Relaxed structures: P-3m1 MgO2H2(0001) on P-3m1 SrMg2Bi2(0001)

9 cells of MgO2H2(0001) on 4 of SrMg2Bi2(0001), with [1-210] along [11-20]; the film is strained by +2.5% and +2.5% in the plane and −0.7% along its normal. The learned potential PET-MAD placed the film on the substrate, for up to three pairs of terminations. DFT then relaxed up to 6 Å on each side of the interface, with the rest of the substrate held and the rest of the film rigid, and the same atoms of each slab alone.

The interface (24 Bi, 72 H, 60 Mg, 72 O and 12 Sr atoms), relaxed in r2SCAN+rVV10:
240
Lattice="9.5916 0 0 -4.7958 8.3066 0 0 0 56" pbc="T T F"
Mg 2.395 1.388 7.571
Mg 7.191 1.388 7.571
Mg -0.002 5.541 7.571
Mg 4.793 5.541 7.571
Bi 0 2.771 8.143
Bi 4.796 2.771 8.143
Bi -2.398 6.924 8.143
Bi 2.398 6.924 8.143
Sr 0.004 0.002 10.272
Sr 4.8 0.002 10.272
Sr -2.394 4.156 10.272
Sr 2.402 4.156 10.272
Bi 2.398 1.384 12.301
Bi 7.194 1.384 12.301
Bi 0 5.538 12.301
Bi 4.796 5.538 12.301
Mg 0 2.769 13.262
Mg 4.796 2.769 13.262
Mg -2.398 6.922 13.262
Mg 2.398 6.922 13.262
Mg 2.398 1.384 15.252
Mg 7.194 1.384 15.252
Mg 0 5.538 15.252
Mg 4.796 5.538 15.252
Bi 0 2.769 16.213
Bi 4.796 2.769 16.213
Bi -2.398 6.922 16.213
Bi 2.398 6.922 16.213
Sr 0 0 18.227
Sr 4.796 0 18.227
Sr -2.398 4.153 18.227
Sr 2.398 4.153 18.227
Bi 2.398 1.384 20.24
Bi 7.194 1.384 20.24
Bi 0 5.538 20.24
Bi 4.796 5.538 20.24
Mg 0 2.769 21.201
Mg 4.796 2.769 21.201
Mg -2.398 6.922 21.201
Mg 2.398 6.922 21.201
Mg 2.398 1.384 23.191
Mg 7.194 1.384 23.191
Mg 0 5.538 23.191
Mg 4.796 5.538 23.191
Bi 0 2.769 24.152
Bi 4.796 2.769 24.152
Bi -2.398 6.922 24.152
Bi 2.398 6.922 24.152
Sr 0.003 0.05 26.188
Sr 4.792 0.049 26.188
Sr 2.399 4.085 26.172
Sr 7.195 4.108 26.15
Bi 0.024 5.462 28.218
Bi 4.777 5.464 28.219
Bi 7.189 1.446 28.293
Bi 2.394 1.389 28.353
Mg -2.395 6.879 28.7
Mg 2.399 6.955 28.695
Mg -0.013 2.765 29.405
Mg 4.806 2.765 29.401
H 2.409 5.106 30.726
H 7.197 2.284 30.782
H -0.731 5.324 30.767
H 5.54 5.322 30.768
H 0.74 8.013 30.78
H 4.073 8.005 30.78
H 2.402 0.041 30.887
H 1.301 2.002 31.014
H 3.518 1.98 31.021
O 0.561 2.517 31.381
O 4.25 2.512 31.381
O 7.203 2.451 31.738
O -0.813 5.245 31.731
O 2.406 5.187 31.686
O 5.623 5.243 31.731
O 0.799 7.974 31.741
O 4.014 7.973 31.741
O -2.39 8.129 31.834
Mg 0.784 4.301 32.626
Mg 4.027 4.3 32.627
Mg -0.843 1.504 32.696
Mg 5.657 1.504 32.698
Mg -2.39 4.302 32.663
Mg -4.015 7.039 32.729
Mg -0.765 7.04 32.729
Mg 2.406 7.036 32.701
Mg 2.406 1.356 33.135
O 2.406 3.284 33.629
O -0.759 3.35 33.705
O 5.57 3.35 33.706
O 0.73 0.593 33.835
O 4.082 0.593 33.835
O 7.203 0.57 33.774
O 0.83 6.097 33.759
O 3.982 6.097 33.76
O -2.39 6.161 33.767
H 2.405 3.417 34.585
H 7.203 0.636 34.733
H -0.73 3.361 34.666
H 5.542 3.36 34.667
H 0.79 6.048 34.718
H 4.021 6.048 34.719
H -2.391 6.155 34.728
H 0.578 0.562 34.786
H 4.233 0.562 34.786
H 0.795 2.423 35.334
H 4.021 2.423 35.334
H 7.204 2.47 35.333
H -0.82 5.193 35.333
H 5.636 5.192 35.333
H 2.408 5.261 35.335
H 0.906 7.883 35.34
H 3.911 7.883 35.34
H -2.388 7.959 35.334
O 0.81 2.424 36.295
O 4.007 2.424 36.295
O 7.204 2.424 36.295
O -0.789 5.193 36.295
O 2.408 5.193 36.295
O 5.605 5.193 36.295
O -2.388 7.962 36.295
O 0.81 7.962 36.295
O 4.007 7.962 36.295
Mg -0.789 1.501 37.314
Mg 2.408 1.501 37.314
Mg 5.605 1.501 37.314
Mg -2.388 4.269 37.314
Mg 0.809 4.269 37.314
Mg 4.007 4.269 37.314
Mg -3.986 7.038 37.314
Mg -0.789 7.038 37.314
Mg 2.408 7.038 37.314
O 0.809 0.578 38.334
O 4.007 0.578 38.334
O 7.204 0.578 38.334
O -0.789 3.347 38.334
O 2.408 3.347 38.334
O 5.605 3.347 38.334
O -2.388 6.115 38.334
O 0.809 6.115 38.334
O 4.007 6.115 38.334
H 0.809 0.577 39.3
H 4.007 0.577 39.3
H 7.204 0.577 39.3
H -0.789 3.346 39.3
H 2.408 3.346 39.3
H 5.605 3.346 39.3
H -2.388 6.115 39.3
H 0.809 6.115 39.3
H 4.007 6.115 39.3
H 0.81 2.423 39.869
H 4.007 2.423 39.869
H 7.204 2.423 39.869
H -0.789 5.192 39.869
H 2.408 5.192 39.869
H 5.606 5.192 39.869
H -2.388 7.961 39.869
H 0.81 7.961 39.869
H 4.007 7.961 39.869
O 0.81 2.424 40.835
O 4.007 2.424 40.835
O 7.204 2.424 40.835
O -0.789 5.193 40.835
O 2.408 5.193 40.835
O 5.605 5.193 40.835
O -2.388 7.962 40.835
O 0.81 7.962 40.835
O 4.007 7.962 40.835
Mg -0.789 1.501 41.855
Mg 2.408 1.501 41.855
Mg 5.605 1.501 41.855
Mg -2.388 4.269 41.855
Mg 0.809 4.269 41.855
Mg 4.007 4.269 41.855
Mg -3.986 7.038 41.855
Mg -0.789 7.038 41.855
Mg 2.408 7.038 41.855
O 0.809 0.578 42.874
O 4.007 0.578 42.874
O 7.204 0.578 42.874
O -0.789 3.347 42.874
O 2.408 3.347 42.874
O 5.605 3.347 42.874
O -2.388 6.115 42.874
O 0.809 6.115 42.874
O 4.007 6.115 42.874
H 0.809 0.577 43.84
H 4.007 0.577 43.84
H 7.204 0.577 43.84
H -0.789 3.346 43.84
H 2.408 3.346 43.84
H 5.605 3.346 43.84
H -2.388 6.115 43.84
H 0.809 6.115 43.84
H 4.007 6.115 43.84
H 0.813 2.421 44.464
H 4.01 2.421 44.464
H 7.207 2.421 44.464
H -0.786 5.19 44.464
H 2.411 5.19 44.464
H 5.609 5.19 44.464
H -2.384 7.959 44.464
H 0.813 7.959 44.464
H 4.01 7.959 44.464
O 0.817 2.425 45.424
O 4.014 2.425 45.424
O 7.211 2.425 45.424
O -0.782 5.194 45.424
O 2.415 5.194 45.424
O 5.612 5.194 45.424
O -2.381 7.963 45.424
O 0.816 7.963 45.424
O 4.014 7.963 45.424
Mg -0.784 1.501 46.452
Mg 2.413 1.501 46.452
Mg 5.61 1.501 46.452
Mg -2.383 4.27 46.452
Mg 0.814 4.27 46.452
Mg 4.012 4.27 46.452
Mg -3.981 7.039 46.452
Mg -0.784 7.039 46.452
Mg 2.413 7.039 46.452
O 0.815 0.579 47.456
O 4.012 0.579 47.456
O 7.209 0.579 47.456
O -0.784 3.347 47.456
O 2.413 3.347 47.456
O 5.61 3.347 47.456
O -2.382 6.116 47.456
O 0.815 6.116 47.456
O 4.012 6.116 47.456
H 0.821 0.579 48.412
H 4.019 0.579 48.412
H 7.216 0.579 48.412
H -0.777 3.348 48.412
H 2.42 3.348 48.412
H 5.617 3.348 48.412
H -2.376 6.117 48.412
H 0.821 6.117 48.412
H 4.019 6.117 48.412

The strained slab of P-3m1 MgO2H2(0001) alone (72 H, 36 Mg and 72 O atoms), relaxed in r2SCAN+rVV10:
180
Lattice="9.5916 0 0 -4.7958 8.3066 0 0 0 30.72" pbc="T T F"
H 0.817 2.414 6.532
H 4.014 2.414 6.532
H 7.211 2.414 6.532
H -0.782 5.183 6.532
H 2.416 5.183 6.532
H 5.613 5.183 6.532
H -2.38 7.951 6.532
H 0.817 7.951 6.532
H 4.014 7.951 6.532
O 0.816 2.415 7.489
O 4.013 2.415 7.489
O 7.211 2.415 7.489
O -0.782 5.184 7.489
O 2.415 5.184 7.489
O 5.612 5.184 7.489
O -2.381 7.953 7.489
O 0.816 7.953 7.489
O 4.013 7.953 7.489
Mg -0.782 1.492 8.502
Mg 2.415 1.492 8.502
Mg 5.612 1.492 8.502
Mg -2.381 4.261 8.502
Mg 0.816 4.261 8.502
Mg 4.013 4.261 8.502
Mg -3.98 7.03 8.502
Mg -0.783 7.03 8.502
Mg 2.415 7.03 8.502
O 0.816 0.569 9.526
O 4.013 0.569 9.526
O 7.21 0.569 9.526
O -0.783 3.338 9.526
O 2.415 3.338 9.526
O 5.612 3.338 9.526
O -2.381 6.107 9.526
O 0.816 6.107 9.526
O 4.013 6.107 9.526
H 0.814 0.57 10.488
H 4.012 0.57 10.488
H 7.209 0.57 10.488
H -0.784 3.339 10.488
H 2.413 3.339 10.488
H 5.61 3.339 10.488
H -2.383 6.108 10.488
H 0.814 6.108 10.488
H 4.012 6.108 10.488
H 0.814 2.42 11.109
H 4.011 2.42 11.109
H 7.208 2.42 11.109
H -0.785 5.188 11.109
H 2.412 5.189 11.109
H 5.609 5.188 11.109
H -2.384 7.957 11.109
H 0.814 7.957 11.109
H 4.011 7.957 11.109
O 0.815 2.42 12.071
O 4.012 2.42 12.071
O 7.209 2.42 12.071
O -0.784 5.189 12.071
O 2.413 5.189 12.071
O 5.611 5.189 12.071
O -2.382 7.958 12.071
O 0.815 7.958 12.071
O 4.012 7.958 12.071
Mg -0.784 1.497 13.09
Mg 2.413 1.497 13.09
Mg 5.61 1.497 13.09
Mg -2.382 4.266 13.09
Mg 0.815 4.266 13.09
Mg 4.012 4.266 13.09
Mg -3.981 7.035 13.09
Mg -0.784 7.035 13.09
Mg 2.413 7.035 13.09
O 0.814 0.574 14.11
O 4.012 0.574 14.11
O 7.209 0.574 14.11
O -0.784 3.343 14.11
O 2.413 3.343 14.11
O 5.61 3.343 14.11
O -2.383 6.112 14.11
O 0.814 6.112 14.11
O 4.012 6.112 14.11
H 0.814 0.574 15.076
H 4.012 0.574 15.076
H 7.209 0.574 15.076
H -0.784 3.342 15.076
H 2.413 3.342 15.076
H 5.61 3.342 15.076
H -2.383 6.111 15.076
H 0.814 6.111 15.076
H 4.012 6.111 15.076
H 0.815 2.419 15.646
H 4.012 2.419 15.646
H 7.209 2.419 15.646
H -0.784 5.188 15.646
H 2.413 5.188 15.646
H 5.611 5.188 15.646
H -2.382 7.957 15.646
H 0.815 7.957 15.646
H 4.012 7.957 15.646
O 0.815 2.42 16.611
O 4.012 2.42 16.611
O 7.209 2.42 16.611
O -0.784 5.189 16.611
O 2.413 5.189 16.611
O 5.611 5.189 16.611
O -2.382 7.958 16.611
O 0.815 7.958 16.611
O 4.012 7.958 16.611
Mg -0.784 1.497 17.631
Mg 2.413 1.497 17.631
Mg 5.61 1.497 17.631
Mg -2.382 4.266 17.631
Mg 0.815 4.266 17.631
Mg 4.012 4.266 17.631
Mg -3.981 7.035 17.631
Mg -0.784 7.035 17.631
Mg 2.413 7.035 17.631
O 0.814 0.574 18.651
O 4.012 0.574 18.651
O 7.209 0.574 18.651
O -0.784 3.343 18.651
O 2.413 3.343 18.651
O 5.61 3.343 18.651
O -2.383 6.112 18.651
O 0.814 6.112 18.651
O 4.012 6.112 18.651
H 0.814 0.574 19.616
H 4.012 0.574 19.616
H 7.209 0.574 19.616
H -0.784 3.342 19.616
H 2.413 3.342 19.616
H 5.61 3.342 19.616
H -2.383 6.111 19.616
H 0.814 6.111 19.616
H 4.012 6.111 19.616
H 0.818 2.418 20.24
H 4.015 2.418 20.24
H 7.212 2.418 20.24
H -0.781 5.187 20.24
H 2.417 5.187 20.24
H 5.614 5.187 20.24
H -2.379 7.955 20.24
H 0.818 7.955 20.24
H 4.015 7.955 20.24
O 0.822 2.422 21.2
O 4.019 2.422 21.2
O 7.216 2.422 21.2
O -0.777 5.191 21.2
O 2.42 5.191 21.2
O 5.617 5.191 21.2
O -2.376 7.96 21.2
O 0.822 7.96 21.2
O 4.019 7.96 21.2
Mg -0.779 1.497 22.228
Mg 2.418 1.497 22.228
Mg 5.615 1.497 22.228
Mg -2.378 4.266 22.228
Mg 0.82 4.266 22.228
Mg 4.017 4.266 22.228
Mg -3.976 7.035 22.228
Mg -0.779 7.035 22.228
Mg 2.418 7.035 22.228
O 0.82 0.575 23.232
O 4.017 0.575 23.232
O 7.214 0.575 23.232
O -0.779 3.344 23.232
O 2.418 3.344 23.232
O 5.616 3.344 23.232
O -2.377 6.113 23.232
O 0.82 6.113 23.232
O 4.017 6.113 23.232
H 0.827 0.576 24.188
H 4.024 0.576 24.188
H 7.221 0.576 24.188
H -0.772 3.344 24.188
H 2.425 3.344 24.188
H 5.622 3.344 24.188
H -2.371 6.113 24.188
H 0.827 6.113 24.188
H 4.024 6.113 24.188
